Relaxed crystal structures

Tm2TiO5 (Cmcm), relaxed in r2SCAN:
{"group": "Cmcm", "cell": {"a": 4.004, "b": 10.8, "c": 10.315}, "sites": [["Tm", "8f", 0, 0.1432, 0.0693], ["Ti", "4c", 0, 0.8286, 0.25], ["O", "4c", 0, 0.2739, 0.25], ["O", "8f", 0, 0.0502, 0.6225], ["O", "8f", 0, 0.2908, 0.5902]]}
